Relaxed crystal structures

PbZrO3 (Amm2), relaxed in r2SCAN0:
{"group": "Amm2", "cell": {"a": 4.113, "b": 5.865, "c": 5.984}, "sites": [["Pb", "2a", 0, 0, 0], ["Zr", "2b", 0.5, 0, 0.4392], ["O", "2a", 0, 0, 0.3865], ["O", "4e", 0.5, 0.2338, 0.1502]]}
